Relaxed structures: Y2SSe2

In Y2SSe2, a fraction x of the S atoms was replaced by Te. Every composition used one cell of 10 atoms with 2 of these sites, and the atoms and the lattice relaxed.

Y2SSe2 (C2/m), relaxed in HSE06 (VASP):
{"group": "C2/m", "cell": {"a": 6.942, "b": 12.172, "c": 6.855, "beta": 107.17}, "sites": [["S", "4i", 0.2204, 0.5, 0.227], ["Se", "8j", 0.2424, 0.163, 0.2499], ["Y", "2a", 0, 0, 0], ["Y", "2d", 0, 0.5, 0.5], ["Y", "4g", 0, 0.3349, 0]]}

Y2SSe2 (C2/m), relaxed in mBEEF (VASP):
{"group": "C2/m", "cell": {"a": 6.999, "b": 12.262, "c": 6.911, "beta": 107.26}, "sites": [["S", "4i", 0.2183, 0.5, 0.2264], ["Se", "8j", 0.2429, 0.162, 0.2469], ["Y", "2a", 0, 0, 0], ["Y", "2d", 0, 0.5, 0.5], ["Y", "4g", 0, 0.3354, 0]]}

Y2SSe2 (C2/m), relaxed in LDA (SIESTA):
{"group": "C2/m", "cell": {"a": 6.78, "b": 11.907, "c": 6.668, "beta": 107.07}, "sites": [["S", "4i", 0.2263, 0.5, 0.2307], ["Se", "8j", 0.241, 0.1654, 0.2577], ["Y", "2a", 0, 0, 0], ["Y", "2d", 0, 0.5, 0.5], ["Y", "4g", 0, 0.3344, 0]]}

Y4TeSSe4 (Cm), relaxed in PBEsol (GPAW):
{"group": "Cm", "cell": {"a": 7.046, "b": 12.128, "c": 6.991, "beta": 110.38}, "sites": [["S", "2a", 0.2233, 0.5, 0.2283], ["Se", "4b", 0.2531, 0.3374, 0.7625], ["Se", "4b", 0.2615, 0.1656, 0.2495], ["Te", "2a", 0.2249, 0, 0.721], ["Y", "2a", 0.0213, 0.5, 0.4958], ["Y", "2a", 0.4951, 0.5, 0.0265], ["Y", "4b", 0.0032, 0.3314, 0.0022]]}

Y4TeSSe4 (Cm), relaxed in r2SCAN (VASP):
{"group": "Cm", "cell": {"a": 7.163, "b": 12.315, "c": 7.102, "beta": 110.46}, "sites": [["S", "2a", 0.2201, 0.5, 0.2263], ["Se", "4b", 0.2526, 0.339, 0.7664], ["Se", "4b", 0.2618, 0.1642, 0.2456], ["Te", "2a", 0.2294, 0, 0.7242], ["Y", "2a", 0.0214, 0.5, 0.4953], ["Y", "2a", 0.4944, 0.5, 0.0269], ["Y", "4b", 0.0029, 0.331, 0.0017]]}

Y4TeSSe4 (Cm), relaxed in mBEEF (VASP):
{"group": "Cm", "cell": {"a": 7.206, "b": 12.388, "c": 7.148, "beta": 110.47}, "sites": [["S", "2a", 0.2167, 0.5, 0.2241], ["Se", "4b", 0.2525, 0.3404, 0.7697], ["Se", "4b", 0.2617, 0.1627, 0.2422], ["Te", "2a", 0.2336, 0, 0.7266], ["Y", "2a", 0.0221, 0.5, 0.4951], ["Y", "2a", 0.4937, 0.5, 0.0277], ["Y", "4b", 0.0027, 0.3312, 0.0014]]}

Y4TeSSe4 (Cm), relaxed in LDA (SIESTA):
{"group": "Cm", "cell": {"a": 6.981, "b": 12.009, "c": 6.907, "beta": 110.51}, "sites": [["S", "2a", 0.2258, 0.5, 0.2307], ["Se", "4b", 0.253, 0.3367, 0.7604], ["Se", "4b", 0.2622, 0.167, 0.2516], ["Te", "2a", 0.2211, 0, 0.7181], ["Y", "2a", 0.0209, 0.5, 0.4962], ["Y", "2a", 0.496, 0.5, 0.0276], ["Y", "4b", 0.0029, 0.3317, 0.0017]]}

Y2TeSe2 (C2/m), relaxed in PBEsol (GPAW):
{"group": "C2/m", "cell": {"a": 7.243, "b": 12.212, "c": 7.248, "beta": 112.29}, "sites": [["Se", "8j", 0.2379, 0.3376, 0.7656], ["Te", "4i", 0.2309, 0, 0.7269], ["Y", "2a", 0, 0, 0], ["Y", "2d", 0, 0.5, 0.5], ["Y", "4g", 0, 0.3267, 0]]}

Y2TeSe2 (C2/m), relaxed in r2SCAN (VASP):
{"group": "C2/m", "cell": {"a": 7.363, "b": 12.425, "c": 7.361, "beta": 112.32}, "sites": [["Se", "8j", 0.238, 0.3391, 0.7691], ["Te", "4i", 0.2364, 0, 0.7315], ["Y", "2a", 0, 0, 0], ["Y", "2d", 0, 0.5, 0.5], ["Y", "4g", 0, 0.3258, 0]]}

Y2TeSe2 (C2/m), relaxed in mBEEF (VASP):
{"group": "C2/m", "cell": {"a": 7.407, "b": 12.51, "c": 7.406, "beta": 112.41}, "sites": [["Se", "8j", 0.2377, 0.3404, 0.7722], ["Te", "4i", 0.2403, 0, 0.7342], ["Y", "2a", 0, 0, 0], ["Y", "2d", 0, 0.5, 0.5], ["Y", "4g", 0, 0.3256, 0]]}

Y2TeSe2 (C2/m), relaxed in LDA (SIESTA):
{"group": "C2/m", "cell": {"a": 7.176, "b": 12.078, "c": 7.158, "beta": 112.23}, "sites": [["Se", "8j", 0.238, 0.3367, 0.7632], ["Te", "4i", 0.2287, 0, 0.725], ["Y", "2a", 0, 0, 0], ["Y", "2d", 0, 0.5, 0.5], ["Y", "4g", 0, 0.3272, 0]]}
